Relaxed structures: CsAuZnSe2

In CsAuZnSe2, every Au atom was replaced by Cu, Ag, In or Hg. Each began in the structure of CsAuZnSe2, and the atoms and the lattice relaxed within its symmetry.

CsAuZnSe2 (Cmme), relaxed in PBEsol:
{"group": "Cmme", "cell": {"a": 6.218, "b": 13.493, "c": 6.67}, "sites": [["Au", "4d", 0, 0, 0.5], ["Cs", "4g", 0, 0.25, 0.7344], ["Se", "8m", 0, 0.1031, 0.2012], ["Zn", "4a", 0.25, 0, 0]]}

CsAuZnSe2 (Cmme), relaxed in r2SCAN+D4:
{"group": "Cmme", "cell": {"a": 6.288, "b": 13.713, "c": 6.647}, "sites": [["Au", "4d", 0, 0, 0.5], ["Cs", "4g", 0, 0.25, 0.7284], ["Se", "8m", 0, 0.1023, 0.1996], ["Zn", "4a", 0.25, 0, 0]]}

CsCuZnSe2 (Cmme), relaxed in r2SCAN:
{"group": "Cmme", "cell": {"a": 6.24, "b": 14.18, "c": 6.256}, "sites": [["Cs", "4g", 0, 0.25, 0.7357], ["Cu", "4d", 0, 0, 0.5], ["Se", "8m", 0, 0.0993, 0.216], ["Zn", "4a", 0.25, 0, 0]]}

CsCuZnSe2 (Cmme), relaxed in PBEsol:
{"group": "Cmme", "cell": {"a": 6.136, "b": 13.885, "c": 6.197}, "sites": [["Cs", "4g", 0, 0.25, 0.7368], ["Cu", "4d", 0, 0, 0.5], ["Se", "8m", 0, 0.1022, 0.2172], ["Zn", "4a", 0.25, 0, 0]]}

CsCuZnSe2 (Cmme), relaxed in r2SCAN+D4:
{"group": "Cmme", "cell": {"a": 6.184, "b": 14.101, "c": 6.218}, "sites": [["Cs", "4g", 0, 0.25, 0.7343], ["Cu", "4d", 0, 0, 0.5], ["Se", "8m", 0, 0.1007, 0.2164], ["Zn", "4a", 0.25, 0, 0]]}

CsAgZnSe2 (Cmme), relaxed in PBEsol:
{"group": "Cmme", "cell": {"a": 6.099, "b": 13.915, "c": 6.621}, "sites": [["Ag", "4d", 0, 0, 0.5], ["Cs", "4g", 0, 0.25, 0.7419], ["Se", "8m", 0, 0.1042, 0.1998], ["Zn", "4a", 0.25, 0, 0]]}

CsAgZnSe2 (Cmme), relaxed in r2SCAN+D4:
{"group": "Cmme", "cell": {"a": 6.137, "b": 14.14, "c": 6.637}, "sites": [["Ag", "4d", 0, 0, 0.5], ["Cs", "4g", 0, 0.25, 0.7361], ["Se", "8m", 0, 0.1033, 0.198], ["Zn", "4a", 0.25, 0, 0]]}

CsAgZnSe2 (Cmme), relaxed in HSE06:
{"group": "Cmme", "cell": {"a": 6.273, "b": 14.397, "c": 6.725}, "sites": [["Ag", "4d", 0, 0, 0.5], ["Cs", "4g", 0, 0.25, 0.7493], ["Se", "8m", 0, 0.1, 0.1979], ["Zn", "4a", 0.25, 0, 0]]}

CsInZnSe2 (Cmme), unstable to distortion according to a learned potential, relaxed in PBEsol:
{"group": "Cmme", "cell": {"a": 5.829, "b": 14.584, "c": 7.688}, "sites": [["Cs", "4g", 0, 0.25, 0.8014], ["In", "4d", 0, 0, 0.5], ["Se", "8m", 0, 0.101, 0.1762], ["Zn", "4a", 0.25, 0, 0]]}

CsInZnSe2 (Cmme), unstable to distortion according to a learned potential, relaxed in r2SCAN+D4:
{"group": "Cmme", "cell": {"a": 5.854, "b": 14.758, "c": 7.713}, "sites": [["Cs", "4g", 0, 0.25, 0.794], ["In", "4d", 0, 0, 0.5], ["Se", "8m", 0, 0.1001, 0.1758], ["Zn", "4a", 0.25, 0, 0]]}

CsInZnSe2 (Cmme), unstable to distortion according to a learned potential, relaxed in HSE06:
{"group": "Cmme", "cell": {"a": 5.879, "b": 15.064, "c": 7.822}, "sites": [["Cs", "4g", 0, 0.25, 0.8065], ["In", "4d", 0, 0, 0.5], ["Se", "8m", 0, 0.0977, 0.1771], ["Zn", "4a", 0.25, 0, 0]]}

CsHgZnSe2 (Cmme), unstable to distortion according to a learned potential, relaxed in PBEsol:
{"group": "Cmme", "cell": {"a": 5.946, "b": 13.97, "c": 7.501}, "sites": [["Cs", "4g", 0, 0.25, 0.7702], ["Hg", "4d", 0, 0, 0.5], ["Se", "8m", 0, 0.1029, 0.18], ["Zn", "4a", 0.25, 0, 0]]}

CsHgZnSe2 (Cmme), unstable to distortion according to a learned potential, relaxed in r2SCAN+D4:
{"group": "Cmme", "cell": {"a": 5.988, "b": 14.191, "c": 7.501}, "sites": [["Cs", "4g", 0, 0.25, 0.7612], ["Hg", "4d", 0, 0, 0.5], ["Se", "8m", 0, 0.103, 0.1773], ["Zn", "4a", 0.25, 0, 0]]}

CsHgZnSe2 (Cmme), unstable to distortion according to a learned potential, relaxed in HSE06:
{"group": "Cmme", "cell": {"a": 6.043, "b": 14.66, "c": 7.633}, "sites": [["Cs", "4g", 0, 0.25, 0.7829], ["Hg", "4d", 0, 0, 0.5], ["Se", "8m", 0, 0.0986, 0.1788], ["Zn", "4a", 0.25, 0, 0]]}

CsAgZnSe2 (Cmme), held on the lattice of CsAuZnSe2, relaxed in r2SCAN:
{"group": "Cmme", "cell": {"a": 6.335, "b": 13.819, "c": 6.69}, "sites": [["Ag", "4d", 0, 0, 0.5], ["Cs", "4g", 0, 0.25, 0.7373], ["Se", "8m", 0, 0.1026, 0.1963], ["Zn", "4a", 0.25, 0, 0]]}

CsAgZnSe2 (Cmme), held on the lattice of CsAuZnSe2, relaxed in PBEsol:
{"group": "Cmme", "cell": {"a": 6.219, "b": 13.492, "c": 6.669}, "sites": [["Ag", "4d", 0, 0, 0.5], ["Cs", "4g", 0, 0.25, 0.7414], ["Se", "8m", 0, 0.1047, 0.1988], ["Zn", "4a", 0.25, 0, 0]]}

CsAgZnSe2 (Cmme), held on the lattice of CsAuZnSe2, relaxed in r2SCAN+D4:
{"group": "Cmme", "cell": {"a": 6.289, "b": 13.715, "c": 6.647}, "sites": [["Ag", "4d", 0, 0, 0.5], ["Cs", "4g", 0, 0.25, 0.734], ["Se", "8m", 0, 0.1042, 0.1964], ["Zn", "4a", 0.25, 0, 0]]}

CsAgZnSe2 (Cmme), held on the lattice of CsAuZnSe2, relaxed in HSE06:
{"group": "Cmme", "cell": {"a": 6.421, "b": 13.998, "c": 6.696}, "sites": [["Ag", "4d", 0, 0, 0.5], ["Cs", "4g", 0, 0.25, 0.7448], ["Se", "8m", 0, 0.1013, 0.196], ["Zn", "4a", 0.25, 0, 0]]}
